Relaxed point defects in Mg6Se5S (C2/m)

Each is one defect in a periodic cell, named by the atoms that it adds and removes. Nearby atoms may have rearranged, and its site needn't be the most stable one. Unless it was free, the lattice is the bulk crystal's, which may come from another functional.

Ge in place of one Mg atom (GeMg23S4Se20, charge +2), relaxed in HSE06:
48
Lattice="-5.5423 5.7593 6.2666 -5.5423 -5.7593 6.2666 7.7581 5.7593 6.2693" pbc="T T T"
Se -1.041 1.807 3.214
Mg -3.367 -1.904 4.71
Ge 0.038 -0.002 4.69
Mg -3.367 1.903 4.71
Mg -0.032 3.92 4.67
Se 1.045 1.804 6.147
Se -2.082 0 6.173
Se -5.54 -1.916 6.297
Se -5.541 1.915 6.298
Se -2.202 3.846 6.275
Se 4.425 3.816 6.289
Mg -4.391 -3.885 7.825
Mg -4.391 3.883 7.825
Mg -1.06 5.758 7.779
Mg 5.485 5.76 7.822
Mg -1.089 -1.878 7.882
Mg -4.605 -0.001 7.937
Mg -1.09 1.875 7.882
Mg 2.322 3.991 7.951
Se -3.333 -1.904 9.379
S -6.704 0 9.406
S 0.018 -0.002 9.39
Se -3.333 1.9 9.379
Se 3.338 1.939 9.372
Se 0.013 3.839 9.366
Se 0.013 7.676 9.367
Se -6.584 3.953 9.479
S -3.466 5.758 9.485
S 3.369 5.759 9.465
Mg -2.125 -0.002 10.921
Mg -5.574 1.838 10.937
Mg 1.08 1.865 10.944
Mg -2.228 3.856 10.907
Mg -2.227 7.659 10.907
Mg 1.08 9.651 10.944
Mg -8.841 -0.001 10.963
Mg 1.164 5.758 10.955
Se -4.497 3.949 12.416
Se -4.374 -0.001 12.521
Se 2.208 -0.001 12.526
Se -7.744 1.911 12.541
Se -1.152 5.757 12.468
Se -1.118 1.941 12.554
Mg -0.029 3.96 14.043
Mg -0.03 7.554 14.041
Mg -3.222 1.769 14.216
Mg -3.367 5.756 14.152
Se -2.204 3.818 15.639

Ge in place of one Mg atom (GeMg23S4Se20, charge +1, atomic moments summing to 0.6 μB), relaxed in HSE06:
48
Lattice="-5.5423 5.7593 6.2666 -5.5423 -5.7593 6.2666 7.7581 5.7593 6.2693" pbc="T T T"
Se -1.091 1.888 3.147
Mg -3.372 -1.881 4.676
Ge 0.007 0.007 4.726
Mg -3.37 1.901 4.675
Mg -0.041 3.921 4.66
Se -2.157 0.01 6.216
Se 1.076 1.883 6.204
Se -5.542 -1.913 6.268
Se -5.541 1.931 6.269
Se -2.214 3.841 6.254
Se 4.42 3.832 6.263
Mg -4.395 -3.882 7.83
Mg -4.395 3.901 7.83
Mg -1.149 5.769 7.825
Mg 5.475 5.769 7.824
Mg -1.087 -1.874 7.87
Mg -4.567 0.009 7.89
Mg -1.087 1.892 7.87
Mg 2.28 3.951 7.891
Se -3.333 -1.901 9.38
S -6.68 0.01 9.394
S 0.001 0.008 9.382
Se -3.333 1.919 9.378
Se 3.326 1.935 9.376
Se 0.012 3.847 9.377
Se -6.633 3.891 9.414
S -3.349 5.768 9.402
S 3.338 5.77 9.416
Se 0.012 7.69 9.377
Mg -8.827 0.009 10.947
Mg -2.149 0.009 10.927
Mg -5.583 1.857 10.928
Mg 1.073 1.875 10.935
Mg -2.235 3.894 10.908
Mg 1.165 5.769 10.945
Mg -2.234 7.641 10.908
Mg 1.074 9.661 10.936
Se -4.422 0.008 12.52
Se 2.208 0.01 12.521
Se -7.757 1.937 12.52
Se -1.122 1.946 12.53
Se -4.466 3.892 12.472
Se -1.127 5.767 12.501
Mg 0.002 3.923 14.078
Mg -3.379 5.768 14.131
Mg 0 7.612 14.075
Mg -3.264 1.828 14.155
Se -2.218 3.841 15.641

Br in place of one Se atom (BrMg48S8Se39, charge +1), relaxed in r2SCAN:
96
Lattice="-4.4344 0 12.5346 6.6502 -11.5185 0.0013 6.6502 11.5185 0.0013" pbc="T T T"
Se 6.65 -11.493 0.001
Br 6.651 -7.665 0.001
Se 3.354 -5.773 0.002
Se 6.65 -3.867 0.001
Se 3.326 -1.921 0.001
Se 9.975 -1.921 0.001
Se 6.65 -0.006 0.001
Se 10.001 1.938 0.007
Se 6.65 3.838 0.001
Se 6.65 7.682 0.001
Mg 4.459 -3.881 1.589
Mg 1.136 -1.891 1.586
Mg 7.792 -1.858 1.594
Mg 4.393 -0.007 1.589
Mg 11.024 -0.006 1.596
Mg 7.776 1.862 1.586
Mg 4.467 3.888 1.589
Mg 7.685 5.765 1.593
Mg 4.47 7.634 1.589
Mg 4.345 -7.626 1.678
Mg 7.754 -5.656 1.68
Mg 1.208 1.745 1.689
Se 5.551 -9.581 3.11
S 5.547 -5.773 3.112
Se 2.219 -3.849 3.132
Se 5.55 -1.929 3.133
S 8.871 0.012 3.133
Se 5.534 1.922 3.134
Se 2.2 3.833 3.11
S 5.53 5.758 3.134
Se 5.549 9.6 3.133
Se 8.889 -3.801 3.159
S 2.238 -0.034 3.152
Se 8.82 3.835 3.156
Mg 6.621 -7.633 4.688
Mg 3.369 -5.764 4.689
Mg 6.626 -3.88 4.691
Mg 3.306 -1.894 4.693
Mg 9.957 -1.851 4.696
Mg 0.058 -0.009 4.687
Mg 6.708 0.001 4.68
Mg 3.306 1.863 4.694
Mg 9.937 1.876 4.687
Mg 6.603 3.888 4.698
Mg 3.385 5.766 4.684
Mg 6.622 7.631 4.683
Se 4.433 -11.494 6.268
Se 4.433 -7.682 6.268
Se 1.105 -5.756 6.278
Se 7.762 -5.756 6.257
Se 4.433 -3.858 6.268
Se 1.109 -1.923 6.268
Se 7.757 -1.923 6.267
Se 4.433 -0.008 6.268
Se 1.108 1.919 6.254
Se 7.758 1.919 6.282
Se 4.433 3.838 6.268
Se 4.433 7.686 6.268
Mg 2.245 -7.633 7.848
Mg 5.497 -5.764 7.847
Mg 2.24 -3.88 7.845
Mg -1.091 -1.851 7.84
Mg 5.56 -1.893 7.843
Mg 8.808 -0.01 7.849
Mg -1.071 1.876 7.849
Mg 5.56 1.863 7.842
Mg 2.263 3.888 7.838
Mg 2.158 0.001 7.856
Mg 5.481 5.766 7.852
Mg 2.244 7.631 7.852
Se 3.316 -9.582 9.425
S 3.319 -5.773 9.424
Se -0.023 -3.801 9.377
Se 6.647 -3.849 9.404
Se 3.316 -1.928 9.403
S -0.005 0.012 9.403
S 6.629 -0.034 9.384
Se 3.332 1.922 9.402
Se 0.045 3.835 9.38
Se 6.667 3.833 9.426
S 3.336 5.759 9.402
Se 3.317 9.6 9.403
Mg 7.658 1.746 10.848
Mg 4.521 -7.626 10.858
Mg 1.112 -5.656 10.857
Mg 4.407 -3.881 10.947
Mg 1.074 -1.858 10.942
Mg 7.73 -1.89 10.95
Mg -2.158 -0.006 10.941
Mg 4.473 -0.007 10.947
Mg 4.399 3.888 10.947
Mg 1.181 5.766 10.943
Mg 4.396 7.634 10.947
Mg 1.09 1.862 10.951
Se 5.511 -5.773 12.534
Se -1.135 1.938 12.529

Sb in place of one Mg atom (Mg23S4SbSe20, charge +3), loosely relaxed in r2SCAN:
48
Lattice="-5.5423 5.7593 6.2666 -5.5423 -5.7593 6.2666 7.7581 5.7593 6.2693" pbc="T T T"
Se -0.001 -0.001 0.001
Se -1.071 1.865 3.178
Mg -3.4 -1.926 4.717
Sb 0.047 -0.003 4.682
Mg -3.401 1.927 4.718
Mg -0.037 3.96 4.669
Se -2.131 0.001 6.222
Se 1.072 1.878 6.198
Se -5.554 -1.9 6.298
Se -5.556 1.902 6.299
Se -2.188 3.843 6.273
Se 4.436 3.821 6.284
Mg -1.004 5.758 7.749
Mg -4.386 -3.851 7.777
Mg -4.385 3.849 7.776
Mg 5.48 5.761 7.792
Mg -1.098 -1.91 7.917
Mg -1.098 1.907 7.92
Mg -4.644 0.001 7.957
Mg 2.35 3.999 7.973
Se -3.349 -1.909 9.383
S -6.724 0.001 9.4
S 0.006 -0.003 9.376
Se -3.348 1.906 9.384
Se 3.338 1.932 9.381
Se -6.615 3.895 9.438
Se 0.027 3.854 9.368
S -3.429 5.755 9.444
Se 0.024 7.661 9.367
S 3.391 5.76 9.472
Mg -2.123 -0.002 10.917
Mg -5.58 1.798 10.935
Mg 1.082 1.863 10.942
Mg -2.184 3.818 10.904
Mg -2.185 7.695 10.904
Mg 1.083 9.652 10.945
Mg -8.843 -0.001 10.971
Mg 1.162 5.76 10.953
Se -4.35 -0.001 12.527
Se -7.732 1.915 12.539
Se -1.107 1.935 12.549
Se -4.47 3.874 12.463
Se -1.189 5.755 12.455
Mg -0.062 3.978 14.016
Mg -0.064 7.531 14.011
Mg -3.193 1.763 14.239
Mg -3.359 5.755 14.19
Se -2.206 3.825 15.649

Sb in place of one Mg atom (Mg23S4SbSe20, charge +2, atomic moments summing to 0.6 μB), loosely relaxed in r2SCAN:
48
Lattice="-5.5423 5.7593 6.2666 -5.5423 -5.7593 6.2666 7.7581 5.7593 6.2693" pbc="T T T"
Se -1.103 1.916 3.131
Mg -3.375 -1.872 4.705
Mg 0.054 -0.057 4.677
Mg -3.403 1.83 4.693
Sb -0.02 3.871 4.707
Se 1.102 1.913 6.247
Se 4.374 3.83 6.218
Se -2.204 0.003 6.271
Se -2.222 3.836 6.265
Se 7.741 5.752 6.287
Mg -4.398 -3.905 7.796
Mg -0.986 -1.867 7.793
Mg -4.481 0.033 7.798
Mg 5.415 5.689 7.781
Mg -1.093 1.83 7.91
Mg -4.501 3.895 7.918
Mg 2.27 3.899 7.911
Mg -1.198 5.795 7.913
Se -3.338 -1.92 9.386
S -6.641 -0.002 9.419
S 0.013 -0.016 9.388
Se -3.342 1.929 9.393
Se 3.326 1.917 9.393
Se -6.703 3.85 9.398
Se 0.001 3.84 9.376
S -3.344 5.756 9.393
S 3.328 5.768 9.397
Se 0.014 7.699 9.385
Mg -2.11 0.047 10.914
Mg -5.58 1.937 10.938
Mg -2.227 3.89 10.926
Mg 1.155 5.76 10.947
Mg -2.21 7.586 10.917
Mg -8.858 0.047 10.963
Mg 1.08 1.882 10.95
Mg 1.076 9.65 10.955
Se -4.441 0.028 12.524
Se -7.746 1.928 12.539
Se -1.112 1.922 12.543
Se -4.388 3.836 12.531
Se 2.205 3.844 12.534
Se -1.118 5.765 12.538
Se 2.198 7.704 12.55
Mg -0.036 7.701 14.045
Mg 0.004 3.895 14.075
Mg -3.23 1.94 14.196
Mg -3.326 5.702 14.188
Se -2.183 3.845 15.709

Sb in place of one Mg atom (Mg47S8SbSe40, charge +1), relaxed in r2SCAN:
96
Lattice="-4.4344 0 12.5346 6.6502 -11.5185 0.0013 6.6502 11.5185 0.0013" pbc="T T T"
Se 0 0 0.008
Mg 4.429 -7.57 1.542
Mg 1.155 -1.893 1.546
Mg 4.441 0 1.546
Mg 1.155 1.893 1.546
Mg 4.429 7.57 1.542
Mg 7.698 -5.762 1.587
Mg 4.467 -3.878 1.583
Mg 7.796 -1.877 1.583
Mg 11.005 0 1.56
Mg 7.795 1.878 1.583
Mg 4.467 3.878 1.583
Mg 7.698 5.762 1.587
Se 5.509 -9.533 3.086
S 5.539 -5.75 3.129
Se 2.215 -3.826 3.134
Se 8.866 -3.846 3.132
Se 5.557 -1.922 3.127
S 2.278 0 3.092
S 8.877 0 3.137
Se 5.557 1.922 3.127
Se 2.215 3.827 3.134
Se 8.866 3.846 3.132
S 5.539 5.75 3.129
Se 5.509 9.533 3.086
Mg 6.617 -7.577 4.666
Mg 3.384 -5.758 4.675
Mg 6.625 -3.887 4.68
Mg 3.348 -1.893 4.672
Mg 9.911 -1.898 4.671
Sb 0.033 0 4.709
Mg 6.711 0 4.676
Mg 3.348 1.893 4.672
Mg 9.911 1.899 4.671
Mg 6.625 3.887 4.68
Mg 3.384 5.759 4.675
Mg 6.617 7.577 4.667
Se 4.441 -7.692 6.264
Se 1.116 -5.761 6.269
Se 4.435 -3.841 6.268
Se 1.141 -1.974 6.306
Se 7.76 -1.916 6.275
Se 4.429 0 6.266
Se 11.049 0 6.3
Se 7.76 1.916 6.275
Se 1.141 1.974 6.306
Se 4.435 3.841 6.268
Se 1.116 5.761 6.268
Se 4.441 7.692 6.264
Mg 2.246 -7.64 7.853
Mg 5.497 -5.764 7.856
Mg 2.29 -3.961 7.911
Mg -1.086 -1.896 7.896
Mg 5.564 -1.878 7.856
Mg 2.19 0 7.897
Mg 8.725 0 7.918
Mg -1.086 1.897 7.896
Mg 5.564 1.878 7.856
Mg 2.289 3.962 7.911
Mg 5.497 5.764 7.856
Mg 2.246 7.64 7.853
Se 3.321 -9.605 9.399
S 3.338 -5.779 9.408
Se 0.01 -3.839 9.4
Se 6.652 -3.837 9.402
Se 3.328 -1.93 9.402
S 0.006 0 9.389
S 6.631 0 9.416
Se 3.328 1.931 9.402
Se 0.01 3.84 9.4
Se 6.652 3.837 9.402
S 3.338 5.78 9.408
Se 3.321 9.605 9.399
Mg 4.407 -7.646 10.946
Mg 1.167 -5.762 10.946
Mg 1.089 -1.877 10.946
Mg -2.156 0 10.945
Mg 4.49 0 10.947
Mg 1.089 1.877 10.946
Mg 1.167 5.762 10.946
Mg 4.407 7.646 10.946
Mg 4.411 -3.894 10.951
Mg 7.726 -1.876 10.956
Mg 7.726 1.876 10.956
Mg 4.411 3.895 10.951
Se 2.214 -7.681 12.532
Se -1.116 -5.739 12.523
Se 2.221 -3.84 12.531
Se -1.098 -1.92 12.525
Se 5.54 -1.927 12.533
Se 2.234 0 12.524
Se -1.098 1.92 12.525
Se 5.54 1.928 12.533
Se 2.221 3.841 12.531
Se -1.116 5.739 12.523
Se 2.214 7.682 12.532

Sb in place of one Mg atom (Mg23S4SbSe20, charge +3), relaxed in HSE06:
48
Lattice="-5.5423 5.7593 6.2666 -5.5423 -5.7593 6.2666 7.7581 5.7593 6.2693" pbc="T T T"
Se -1.069 1.859 3.178
Mg -3.397 -1.927 4.72
Sb 0.049 -0.003 4.682
Mg -3.395 1.926 4.72
Mg -0.035 3.957 4.666
Se -2.125 -0.001 6.214
Se 1.073 1.876 6.195
Se -5.555 -1.905 6.3
Se -5.555 1.904 6.301
Se -2.187 3.842 6.278
Se 4.429 3.819 6.287
Se 7.75 5.759 6.27
Mg -0.986 5.758 7.735
Mg -4.387 -3.857 7.781
Mg -4.387 3.855 7.781
Mg 5.48 5.76 7.793
Mg -1.096 -1.897 7.919
Mg -1.097 1.894 7.919
Mg -4.654 -0.001 7.964
Mg 2.353 4.011 7.984
Se -3.349 -1.908 9.378
S -6.732 0 9.407
S 0.016 -0.002 9.381
Se -3.349 1.905 9.377
Se 3.34 1.935 9.377
Se 0.023 3.848 9.366
Se -6.613 3.901 9.443
Se 0.023 7.666 9.366
S -3.445 5.758 9.459
S 3.395 5.759 9.483
Mg -2.115 -0.002 10.905
Mg -5.578 1.8 10.933
Mg 1.082 1.861 10.943
Mg -2.194 3.816 10.901
Mg -2.192 7.698 10.901
Mg 1.082 9.655 10.944
Mg -8.847 -0.001 10.978
Mg 1.161 5.758 10.954
Se -1.193 5.757 12.445
Se -4.335 -0.001 12.515
Se -7.73 1.916 12.545
Se -4.47 3.877 12.461
Se -1.113 1.938 12.553
Mg -0.066 3.989 14.007
Mg -0.067 7.524 14.006
Mg -3.19 1.748 14.249
Mg -3.364 5.756 14.186
Se -2.202 3.821 15.644

Sb in place of one Mg atom (Mg23S4SbSe20, charge +2, atomic moments summing to 0.6 μB), relaxed in HSE06:
48
Lattice="-5.5423 5.7593 6.2666 -5.5423 -5.7593 6.2666 7.7581 5.7593 6.2693" pbc="T T T"
Se -0.001 0 0
Se -1.109 1.917 3.124
Mg -3.389 -1.914 4.698
Sb 0.041 -0.002 4.696
Mg -3.388 1.912 4.698
Mg -0.036 3.941 4.667
Se -2.186 -0.001 6.249
Se 1.111 1.918 6.249
Se -5.546 -1.911 6.284
Se -5.546 1.911 6.284
Se -2.196 3.832 6.265
Se 4.427 3.823 6.274
Mg -4.385 -3.864 7.797
Mg -4.385 3.863 7.796
Mg -1.074 5.758 7.791
Mg 5.475 5.759 7.804
Mg -1.091 -1.896 7.907
Mg -4.609 -0.001 7.932
Mg -1.091 1.893 7.907
Mg 2.323 3.98 7.943
Se -3.34 -1.916 9.388
S -6.697 0 9.405
S 0.007 -0.002 9.386
Se -3.339 1.913 9.387
Se 3.334 1.93 9.385
Se -6.652 3.843 9.39
Se 0.023 3.842 9.378
S -3.345 5.758 9.407
Se 0.023 7.672 9.379
S 3.374 5.759 9.451
Mg -2.137 -0.002 10.924
Mg -5.578 1.815 10.935
Mg 1.081 1.863 10.944
Mg -2.196 3.844 10.91
Mg -2.195 7.671 10.911
Mg 1.082 9.652 10.946
Mg -8.832 0 10.963
Mg 1.166 5.758 10.951
Se -4.388 -0.002 12.526
Se -7.739 1.927 12.532
Se -1.115 1.935 12.541
Se -4.432 3.837 12.515
Se -1.161 5.757 12.479
Mg -0.032 3.954 14.043
Mg -0.035 7.557 14.042
Mg -3.221 1.781 14.209
Mg -3.363 5.757 14.177
Se -2.208 3.826 15.651

Sb in place of one Mg atom (Mg23S4SbSe20, charge +1), relaxed in HSE06:
48
Lattice="-5.5423 5.7593 6.2666 -5.5423 -5.7593 6.2666 7.7581 5.7593 6.2693" pbc="T T T"
Se -1.134 1.967 3.068
Mg -3.365 -1.905 4.67
Sb 0.045 -0.001 4.702
Mg -3.364 1.902 4.67
Mg -0.024 3.92 4.657
Se -5.528 -1.919 6.258
Se -2.225 -0.001 6.274
Se -5.527 1.916 6.258
Se 1.156 1.958 6.295
Se -2.194 3.824 6.25
Se 4.437 3.831 6.252
Mg -4.379 -3.872 7.805
Mg -4.379 3.87 7.805
Mg -1.097 5.758 7.806
Mg 5.495 5.759 7.808
Mg -1.071 -1.896 7.888
Mg -4.565 -0.002 7.9
Mg -1.07 1.893 7.889
Mg 2.308 3.948 7.902
Se -6.677 3.789 9.334
Se -3.318 -1.922 9.384
S -6.654 -0.001 9.399
S 0.01 -0.001 9.383
Se -3.318 1.92 9.384
Se 3.341 1.919 9.388
Se 0.032 3.84 9.388
S -3.258 5.758 9.358
S 3.363 5.757 9.414
Se 0.033 7.678 9.387
Mg -8.803 -0.002 10.946
Mg -2.139 -0.001 10.922
Mg -5.566 1.836 10.924
Mg 1.092 1.863 10.936
Mg -2.196 3.865 10.914
Mg 1.181 5.758 10.942
Mg -2.195 7.653 10.913
Mg 1.094 9.652 10.937
Se -11.067 -0.001 12.523
Se -4.411 -0.001 12.513
Se -7.736 1.933 12.517
Se -1.107 1.929 12.521
Se -1.12 5.759 12.499
Se -4.387 3.8 12.563
Mg 0 3.929 14.062
Mg 0 7.588 14.061
Mg -3.236 1.809 14.169
Mg -3.359 5.758 14.158
Se -2.201 3.834 15.652

Al in place of one Mg atom (AlMg23S4Se20, charge -1), relaxed in r2SCAN:
48
Lattice="-5.5423 5.7593 6.2666 -5.5423 -5.7593 6.2666 7.7581 5.7593 6.2693" pbc="T T T"
Se -1.171 1.979 3.069
Mg -3.362 -1.873 4.671
Al 0.024 0.002 4.703
Mg -3.361 1.874 4.671
Mg -0.049 3.872 4.671
Se -2.301 0.001 6.301
Se 1.135 1.98 6.322
Se -2.24 3.828 6.263
Se 4.414 3.851 6.253
Mg -1.089 -1.867 7.847
Mg -1.09 1.87 7.848
Mg -1.155 5.76 7.835
Mg -4.422 -3.895 7.862
Mg -4.528 0.001 7.859
Mg -4.423 3.898 7.863
Mg 2.236 3.901 7.862
Mg 5.479 5.761 7.852
Se -6.716 3.785 9.337
Se -3.328 -1.924 9.398
S -6.644 0.001 9.408
S -0.022 0.002 9.402
Se -3.329 1.926 9.397
Se 3.307 1.906 9.409
Se -0.019 3.834 9.408
S -3.254 5.762 9.351
S 3.3 5.758 9.392
Se -0.018 7.687 9.407
Mg -8.81 0 10.944
Mg -2.181 0.002 10.937
Mg -5.592 1.891 10.938
Mg 1.06 1.873 10.946
Mg -2.271 3.899 10.94
Mg 1.15 5.76 10.941
Mg -2.269 7.623 10.94
Mg 1.061 9.647 10.946
Se -4.467 0.001 12.504
Se 2.208 0 12.528
Se -7.783 1.932 12.529
Se -1.129 1.914 12.522
Se 2.201 3.832 12.515
Se -1.116 5.761 12.535
Se 2.202 7.687 12.515
Se -4.407 3.778 12.591
Mg -3.307 1.859 14.128
Mg 0.001 3.9 14.1
Mg -3.413 5.76 14.121
Mg 0 7.622 14.1
Se -2.233 3.852 15.674

Al in place of one Mg atom (AlMg23S4Se20, atomic moments summing to 0.4 μB), relaxed in r2SCAN:
48
Lattice="-5.5423 5.7593 6.2666 -5.5423 -5.7593 6.2666 7.7581 5.7593 6.2693" pbc="T T T"
Se -1.105 1.911 3.128
Mg -3.352 -1.875 4.677
Al 0.083 -0.002 4.686
Mg -3.351 1.872 4.677
Mg -0.032 3.89 4.672
Se -2.206 -0.002 6.249
Se -5.536 -1.925 6.264
Se -5.535 1.922 6.264
Se 1.108 1.904 6.254
Se -2.22 3.838 6.268
Se 4.432 3.836 6.267
Mg -4.405 -3.889 7.847
Mg -4.405 3.886 7.846
Mg -1.141 5.758 7.828
Mg -1.083 -1.869 7.854
Mg -4.503 -0.001 7.864
Mg -1.083 1.867 7.854
Mg 2.261 3.905 7.867
Mg 5.486 5.759 7.852
Se -3.319 -1.92 9.395
S -6.645 -0.001 9.404
S 0.006 -0.001 9.4
Se -3.319 1.918 9.395
Se 3.329 1.919 9.395
Se -6.649 3.847 9.395
Se -0.001 3.839 9.389
S -3.352 5.758 9.431
S 3.322 5.757 9.404
Se -0.001 7.678 9.389
Mg -8.809 -0.002 10.946
Mg -2.152 -0.001 10.936
Mg -5.574 1.868 10.939
Mg 1.08 1.871 10.945
Mg -2.237 3.88 10.945
Mg 1.166 5.758 10.946
Mg -2.237 7.636 10.945
Mg 1.08 9.645 10.946
Se -4.432 -0.001 12.52
Se -7.763 1.919 12.534
Se -1.111 1.922 12.534
Se -4.435 3.852 12.521
Se -1.105 5.759 12.524
Mg -3.282 1.851 14.133
Mg 0.024 3.897 14.107
Mg -3.377 5.758 14.127
Mg 0.024 7.62 14.106
Se -2.213 3.835 15.662
Se -3.327 5.758 18.793

Al in place of one Mg atom (AlMg47S8Se40, charge +1), relaxed in r2SCAN:
96
Lattice="-4.4344 0 12.5346 6.6502 -11.5185 0.0013 6.6502 11.5185 0.0013" pbc="T T T"
Se 6.642 -7.69 0.014
Se 6.651 -3.84 0.002
Se 3.325 -1.911 0.013
Se 9.981 -1.929 0.015
Se 3.325 1.911 0.013
Se 9.981 1.929 0.015
Se 6.651 3.84 0.002
Se 6.642 7.69 0.014
Mg 4.443 -7.6 1.561
Mg 7.705 -5.762 1.589
Mg 4.46 -3.887 1.587
Mg 1.132 -1.879 1.575
Mg 7.787 -1.872 1.589
Mg 4.431 0 1.554
Mg 11.019 0 1.582
Mg 1.132 1.879 1.575
Mg 7.787 1.872 1.589
Mg 4.46 3.887 1.587
Mg 7.705 5.762 1.589
Mg 4.443 7.6 1.561
S 5.541 -5.774 3.132
Se 2.215 -3.835 3.134
Se 8.878 -3.829 3.135
Se 5.53 -1.917 3.134
S 8.866 0 3.136
Se 5.53 1.917 3.134
Se 2.215 3.835 3.134
Se 8.878 3.829 3.135
S 5.541 5.774 3.132
Se 5.589 -9.682 3.197
S 2.092 0 3.219
Se 5.589 9.682 3.197
Mg 6.619 -7.616 4.677
Mg 3.381 -5.76 4.68
Mg 6.621 -3.89 4.686
Mg 3.305 -1.882 4.688
Mg 9.936 -1.872 4.685
Al 0.067 0 4.676
Mg 6.707 0 4.681
Mg 3.305 1.882 4.688
Mg 9.936 1.872 4.685
Mg 6.621 3.89 4.686
Mg 3.381 5.76 4.68
Mg 6.619 7.616 4.677
Se 1.058 -1.833 6.19
Se -2.117 0 6.195
Se 1.058 1.833 6.19
Se 4.435 -7.684 6.269
Se 1.108 -5.746 6.274
Se 4.422 -3.834 6.275
Se 7.767 -1.915 6.276
Se 4.429 0 6.271
Se 7.767 1.915 6.276
Se 4.422 3.833 6.275
Se 1.108 5.746 6.274
Se 4.435 7.684 6.269
Mg 2.244 -7.633 7.857
Mg 5.486 -5.765 7.863
Mg 2.274 -3.94 7.901
Mg -1.085 -1.871 7.865
Mg 5.567 -1.872 7.86
Mg 2.163 0 7.871
Mg 8.759 0 7.897
Mg -1.085 1.871 7.865
Mg 5.567 1.872 7.86
Mg 2.274 3.94 7.901
Mg 5.486 5.764 7.863
Mg 2.244 7.633 7.857
Se 3.325 -9.607 9.392
S 3.331 -5.778 9.415
Se 0.01 -3.826 9.389
Se 6.649 -3.839 9.408
Se 3.316 -1.93 9.392
S 0 0 9.401
S 6.633 0 9.416
Se 3.316 1.93 9.392
Se 0.01 3.826 9.389
Se 6.648 3.839 9.408
S 3.331 5.778 9.415
Se 3.325 9.607 9.392
Mg 4.404 -7.646 10.95
Mg 1.163 -5.76 10.949
Mg 1.079 -1.872 10.948
Mg -2.161 0 10.947
Mg 4.492 0 10.948
Mg 1.079 1.872 10.948
Mg 1.163 5.76 10.949
Mg 4.404 7.646 10.95
Mg 4.405 -3.892 10.953
Mg 7.728 -1.871 10.955
Mg 7.728 1.871 10.955
Mg 4.405 3.892 10.953
Se -1.114 -5.744 12.525
Se 2.233 0 12.522
Se 8.865 0 12.535
Se -1.114 5.744 12.525

Al in place of one Mg atom (AlMg23S4Se20, atomic moments summing to 0.4 μB), relaxed in HSE06:
48
Lattice="-5.5423 5.7593 6.2666 -5.5423 -5.7593 6.2666 7.7581 5.7593 6.2693" pbc="T T T"
Se -1.1 1.888 3.15
Mg -3.354 -1.87 4.676
Al 0.085 -0.002 4.687
Mg -3.353 1.867 4.675
Mg -0.032 3.887 4.669
Se -2.18 -0.001 6.233
Se 1.1 1.883 6.238
Se -2.224 3.836 6.268
Se 4.428 3.831 6.262
Se -5.533 5.758 6.27
Mg -1.148 5.758 7.848
Mg -4.409 -3.885 7.852
Mg -1.081 -1.869 7.854
Mg -4.495 -0.002 7.852
Mg -1.08 1.867 7.854
Mg -4.409 3.883 7.852
Mg 2.251 3.897 7.863
Mg 5.488 5.759 7.85
Se -3.315 -1.924 9.396
S -6.637 -0.001 9.405
S -0.002 -0.001 9.393
Se -3.315 1.922 9.395
Se 3.332 1.925 9.396
Se -0.002 3.829 9.4
Se -6.644 3.869 9.418
S -3.372 5.758 9.435
S 3.322 5.757 9.392
Se -0.002 7.688 9.4
Mg -8.809 -0.002 10.94
Mg -2.154 -0.001 10.932
Mg -5.574 1.87 10.935
Mg 1.082 1.86 10.944
Mg -2.239 3.888 10.939
Mg 1.169 5.758 10.94
Mg -2.239 7.629 10.939
Mg 1.083 9.657 10.943
Se -4.44 -0.001 12.519
Se -7.766 1.92 12.534
Se -1.116 1.927 12.531
Se 2.22 3.828 12.524
Se -4.443 3.873 12.505
Se -1.101 5.759 12.535
Se 2.22 7.688 12.524
Mg -3.292 1.859 14.13
Mg 0.036 3.885 14.118
Mg -3.378 5.758 14.135
Mg 0.035 7.632 14.119
Se -2.208 3.83 15.66

Al in place of one Mg atom (AlMg23S4Se20, charge -1), relaxed in HSE06:
48
Lattice="-5.5423 5.7593 6.2666 -5.5423 -5.7593 6.2666 7.7581 5.7593 6.2693" pbc="T T T"
Se -1.176 1.98 3.065
Mg -3.363 -1.87 4.667
Al 0.019 0.002 4.7
Mg -3.361 1.871 4.667
Mg -0.046 3.865 4.671
Se 4.409 3.844 6.244
Se -2.306 0 6.298
Se 1.154 1.973 6.328
Se -2.249 3.828 6.251
Se -5.539 5.759 6.273
Mg -1.09 -1.871 7.84
Mg -1.089 1.873 7.84
Mg -1.169 5.761 7.843
Mg 5.478 5.761 7.847
Mg -4.418 -3.9 7.871
Mg -4.527 0.001 7.862
Mg -4.419 3.902 7.871
Mg 2.237 3.899 7.869
Se -6.721 3.783 9.333
Se -3.326 -1.932 9.397
S -6.64 0.001 9.417
S -0.034 0.002 9.393
Se -3.326 1.936 9.397
Se 3.314 1.911 9.413
Se -0.02 3.831 9.417
S -3.257 5.761 9.356
S 3.303 5.759 9.387
Se -0.019 7.69 9.417
Mg -8.815 0 10.937
Mg -2.189 0.001 10.932
Mg -5.588 1.897 10.938
Mg 1.065 1.863 10.944
Mg -2.274 3.901 10.931
Mg 1.157 5.76 10.944
Mg -2.273 7.621 10.929
Mg 1.067 9.657 10.944
Se -4.479 0.001 12.513
Se -7.792 1.934 12.516
Se -1.136 1.918 12.513
Se 2.208 3.823 12.515
Se -1.128 5.762 12.528
Se 2.208 7.697 12.515
Se -4.392 3.786 12.596
Mg -3.307 1.862 14.136
Mg 0.003 3.904 14.101
Mg -3.408 5.76 14.138
Mg 0.002 7.618 14.101
Se -2.226 3.847 15.678
